Relaxed structures from a DFT study of Al(CH3)2F adsorbed on Rh(211)

They can include metastable forms and reference structures, such as a clean host or a free molecule. Learned potentials proposed many of the starting structures, and made any amorphous part.

A slab (AlC2FH6Rh72), relaxed in rev-vdW-DF2 with the first 36 atoms held:
82
Lattice="10.4379 0 0 -2.0876 10.227 0 0 0 25" pbc="T T F"
Rh 9.394 0.852 6
Rh 7.307 2.557 6
Rh 5.219 4.261 6
Rh 3.131 5.966 6
Rh 1.044 7.67 6
Rh -1.044 9.375 6
Rh 3.479 0 6.778
Rh 1.392 1.704 6.778
Rh -0.696 3.409 6.778
Rh 7.654 5.114 6.778
Rh 5.567 6.818 6.778
Rh 3.479 8.523 6.778
Rh 5.915 0.852 7.556
Rh 3.827 2.557 7.556
Rh 1.74 4.261 7.556
Rh -0.348 5.966 7.556
Rh 8.002 7.67 7.556
Rh 5.915 9.375 7.556
Rh 0 0 8.334
Rh 8.35 1.704 8.334
Rh 6.263 3.409 8.334
Rh 4.175 5.114 8.334
Rh 2.088 6.818 8.334
Rh 0 8.523 8.334
Rh 2.436 0.852 9.112
Rh 0.348 2.557 9.112
Rh 8.698 4.261 9.112
Rh 6.611 5.966 9.112
Rh 4.523 7.67 9.112
Rh 2.436 9.375 9.112
Rh 6.959 0 9.89
Rh 4.871 1.704 9.89
Rh 2.783 3.409 9.89
Rh 0.696 5.114 9.89
Rh -1.392 6.818 9.89
Rh 6.959 8.523 9.89
Rh 7.296 2.546 10.649
Rh 3.125 5.948 10.639
Rh -1.061 9.361 10.639
Rh 9.382 0.837 10.655
Rh 5.207 4.244 10.659
Rh 1.031 7.656 10.653
Rh 1.379 1.68 11.399
Rh 9.727 3.384 11.405
Rh 7.64 5.095 11.404
Rh 5.548 6.799 11.4
Rh 3.455 8.499 11.408
Rh 1.371 10.205 11.405
Rh 5.914 0.86 12.187
Rh 3.825 2.554 12.232
Rh 1.745 4.264 12.195
Rh -0.342 5.963 12.186
Rh 8.005 7.671 12.184
Rh 5.915 9.377 12.178
Rh 8.345 1.697 13.037
Rh 6.275 3.422 13.026
Rh 4.185 5.123 13.021
Rh 2.111 6.802 13.044
Rh -0.021 8.543 13.042
Rh 8.342 10.224 13.034
Rh 2.416 0.843 13.701
Rh 0.318 2.515 13.689
Rh 8.704 4.256 13.707
Rh 6.597 5.96 13.701
Rh 4.534 7.676 13.708
Rh 2.418 9.357 13.716
Rh 9.017 6.769 14.426
Rh 6.929 8.488 14.42
Rh 4.851 1.682 14.453
Rh 2.75 3.373 14.451
Rh 0.695 5.06 14.492
Rh 4.81 10.206 14.465
Al 0.932 7.569 15.164
C 6.123 0.885 16.189
C 1.761 4.438 16.209
H 5.176 1.524 16.344
H 2.448 3.513 16.326
H 6.948 1.492 16.59
H 2.308 5.272 16.665
F 1.358 7.957 16.738
H 0.893 4.139 16.821
H 3.826 10.221 16.802

A slab (AlC2FH6Rh72), relaxed in rev-vdW-DF2 with the first 36 atoms held:
82
Lattice="10.4379 0 0 -2.0876 10.227 0 0 0 25" pbc="T T F"
Rh 9.394 0.852 6
Rh 7.307 2.557 6
Rh 5.219 4.261 6
Rh 3.131 5.966 6
Rh 1.044 7.67 6
Rh -1.044 9.375 6
Rh 3.479 0 6.778
Rh 1.392 1.704 6.778
Rh -0.696 3.409 6.778
Rh 7.654 5.114 6.778
Rh 5.567 6.818 6.778
Rh 3.479 8.523 6.778
Rh 5.915 0.852 7.556
Rh 3.827 2.557 7.556
Rh 1.74 4.261 7.556
Rh -0.348 5.966 7.556
Rh 8.002 7.67 7.556
Rh 5.915 9.375 7.556
Rh 0 0 8.334
Rh 8.35 1.704 8.334
Rh 6.263 3.409 8.334
Rh 4.175 5.114 8.334
Rh 2.088 6.818 8.334
Rh 0 8.523 8.334
Rh 2.436 0.852 9.112
Rh 0.348 2.557 9.112
Rh 8.698 4.261 9.112
Rh 6.611 5.966 9.112
Rh 4.523 7.67 9.112
Rh 2.436 9.375 9.112
Rh 6.959 0 9.89
Rh 4.871 1.704 9.89
Rh 2.783 3.409 9.89
Rh 0.696 5.114 9.89
Rh -1.392 6.818 9.89
Rh 6.959 8.523 9.89
Rh 9.386 0.842 10.658
Rh 7.298 2.542 10.657
Rh 5.208 4.245 10.658
Rh 3.117 5.948 10.664
Rh 1.03 7.656 10.658
Rh -1.056 9.363 10.657
Rh 1.377 1.687 11.401
Rh 9.728 3.391 11.401
Rh 7.643 5.087 11.401
Rh 5.553 6.798 11.392
Rh 3.463 8.505 11.392
Rh 1.368 10.21 11.401
Rh 5.906 0.858 12.182
Rh 3.812 2.564 12.192
Rh 1.739 4.26 12.225
Rh -0.338 5.953 12.192
Rh 8.009 7.663 12.182
Rh 5.916 9.377 12.177
Rh 8.349 1.704 13.044
Rh 6.261 3.415 13.035
Rh 4.176 5.124 13.028
Rh 2.098 6.821 13.028
Rh 0.006 8.522 13.035
Rh -2.087 10.225 13.044
Rh 2.432 0.827 13.699
Rh 0.317 2.518 13.72
Rh 8.674 4.253 13.699
Rh 6.596 5.962 13.692
Rh 4.521 7.668 13.694
Rh 2.435 9.359 13.692
Rh 4.856 1.646 14.41
Rh 8.992 6.792 14.41
Rh 6.92 8.483 14.417
Rh 4.84 10.181 14.417
Rh 2.814 3.342 14.499
Rh 0.624 5.13 14.498
Al 0.943 3.287 16.044
C 3.247 3.468 16.591
H 3.733 4.454 16.644
C 0.661 5.586 16.587
H 1.54 6.245 16.647
H -0.262 6.17 16.745
H 3.988 2.669 16.758
F 0.317 2.523 17.389
H 2.577 3.39 17.474
H 0.697 4.915 17.471

A slab (AlC2FH6Rh72), relaxed in rev-vdW-DF2 with the first 36 atoms held:
82
Lattice="10.4379 0 0 -2.0876 10.227 0 0 0 25" pbc="T T F"
Rh 9.394 0.852 6
Rh 7.307 2.557 6
Rh 5.219 4.261 6
Rh 3.131 5.966 6
Rh 1.044 7.67 6
Rh -1.044 9.375 6
Rh 3.479 0 6.778
Rh 1.392 1.704 6.778
Rh -0.696 3.409 6.778
Rh 7.654 5.114 6.778
Rh 5.567 6.818 6.778
Rh 3.479 8.523 6.778
Rh 5.915 0.852 7.556
Rh 3.827 2.557 7.556
Rh 1.74 4.261 7.556
Rh -0.348 5.966 7.556
Rh 8.002 7.67 7.556
Rh 5.915 9.375 7.556
Rh 0 0 8.334
Rh 8.35 1.704 8.334
Rh 6.263 3.409 8.334
Rh 4.175 5.114 8.334
Rh 2.088 6.818 8.334
Rh 0 8.523 8.334
Rh 2.436 0.852 9.112
Rh 0.348 2.557 9.112
Rh 8.698 4.261 9.112
Rh 6.611 5.966 9.112
Rh 4.523 7.67 9.112
Rh 2.436 9.375 9.112
Rh 6.959 0 9.89
Rh 4.871 1.704 9.89
Rh 2.783 3.409 9.89
Rh 0.696 5.114 9.89
Rh -1.392 6.818 9.89
Rh 6.959 8.523 9.89
Rh 7.299 2.55 10.65
Rh 5.214 4.253 10.65
Rh 1.042 7.662 10.646
Rh -1.052 9.371 10.646
Rh 9.388 0.84 10.654
Rh 3.121 5.957 10.654
Rh 1.387 1.668 11.423
Rh 9.726 3.382 11.393
Rh 7.634 5.089 11.39
Rh 5.544 6.797 11.393
Rh 3.445 8.511 11.423
Rh 1.369 10.199 11.45
Rh 5.895 0.842 12.18
Rh 3.821 2.535 12.18
Rh 1.741 4.258 12.165
Rh -0.356 5.961 12.177
Rh 8 7.662 12.177
Rh 5.912 9.375 12.165
Rh 10.419 0.002 13.024
Rh 8.342 1.709 13.034
Rh 6.258 3.404 13.041
Rh 4.181 5.107 13.034
Rh 2.094 6.8 13.024
Rh -0.027 8.489 12.983
Rh 0.326 2.564 13.68
Rh 8.685 4.252 13.691
Rh 6.604 5.951 13.691
Rh 4.534 7.65 13.68
Rh 2.387 0.874 13.898
Rh 2.466 9.331 13.897
Rh 4.879 1.714 14.42
Rh 2.766 3.428 14.411
Rh 0.661 5.077 14.408
Rh 9.011 6.774 14.43
Rh 6.93 8.481 14.408
Rh 4.893 10.213 14.411
Al 0.426 9.046 15.299
C 1.851 0.867 16.021
C 2.559 8.796 16.02
H 0.804 0.581 16.204
H 1.935 1.953 16.21
H 2.487 7.713 16.2
H 3.606 9.094 16.209
F -0.272 8.201 16.589
H 2.48 0.436 16.828
H 2.013 9.324 16.83

A slab (AlC2FH6Rh72), relaxed in rev-vdW-DF2 with the first 36 atoms held:
82
Lattice="10.4379 0 0 -2.0876 10.227 0 0 0 25" pbc="T T F"
Rh 9.394 0.852 6
Rh 7.307 2.557 6
Rh 5.219 4.261 6
Rh 3.131 5.966 6
Rh 1.044 7.67 6
Rh -1.044 9.375 6
Rh 3.479 0 6.778
Rh 1.392 1.704 6.778
Rh -0.696 3.409 6.778
Rh 7.654 5.114 6.778
Rh 5.567 6.818 6.778
Rh 3.479 8.523 6.778
Rh 5.915 0.852 7.556
Rh 3.827 2.557 7.556
Rh 1.74 4.261 7.556
Rh -0.348 5.966 7.556
Rh 8.002 7.67 7.556
Rh 5.915 9.375 7.556
Rh 0 0 8.334
Rh 8.35 1.704 8.334
Rh 6.263 3.409 8.334
Rh 4.175 5.114 8.334
Rh 2.088 6.818 8.334
Rh 0 8.523 8.334
Rh 2.436 0.852 9.112
Rh 0.348 2.557 9.112
Rh 8.698 4.261 9.112
Rh 6.611 5.966 9.112
Rh 4.523 7.67 9.112
Rh 2.436 9.375 9.112
Rh 6.959 0 9.89
Rh 4.871 1.704 9.89
Rh 2.783 3.409 9.89
Rh 0.696 5.114 9.89
Rh -1.392 6.818 9.89
Rh 6.959 8.523 9.89
Rh 9.382 0.835 10.657
Rh 7.294 2.539 10.662
Rh 5.206 4.248 10.658
Rh 3.119 5.953 10.656
Rh 1.035 7.66 10.658
Rh -1.054 9.361 10.658
Rh 1.376 1.678 11.401
Rh 9.725 3.386 11.395
Rh 7.639 5.093 11.39
Rh 5.546 6.801 11.395
Rh 3.463 8.501 11.394
Rh 1.374 10.21 11.393
Rh 5.908 0.85 12.216
Rh 3.831 2.549 12.185
Rh 1.745 4.252 12.183
Rh -0.348 5.968 12.177
Rh 7.999 7.673 12.177
Rh 5.896 9.386 12.198
Rh 10.436 0.002 13.042
Rh 8.349 1.708 13.034
Rh 6.269 3.413 13.03
Rh 4.181 5.115 13.034
Rh 2.086 6.816 13.045
Rh 0.001 8.523 13.045
Rh 2.415 0.843 13.699
Rh 0.331 2.551 13.693
Rh 8.692 4.257 13.693
Rh 6.609 5.953 13.689
Rh 4.519 7.646 13.69
Rh 2.419 9.341 13.714
Rh 2.731 3.381 14.41
Rh 0.653 5.074 14.414
Rh 9.01 6.775 14.418
Rh 6.94 8.467 14.41
Rh 4.8 1.699 14.482
Rh 4.882 10.168 14.454
Al 2.618 10.112 16.162
C 4.855 2.261 16.526
H 5.863 2.689 16.63
H 4.099 3.064 16.616
F 4.269 9.858 16.669
H 1.111 8.295 17.127
H 0.285 9.866 17.183
C 1.252 9.364 17.346
H 4.677 1.628 17.424
H 1.529 9.464 18.407
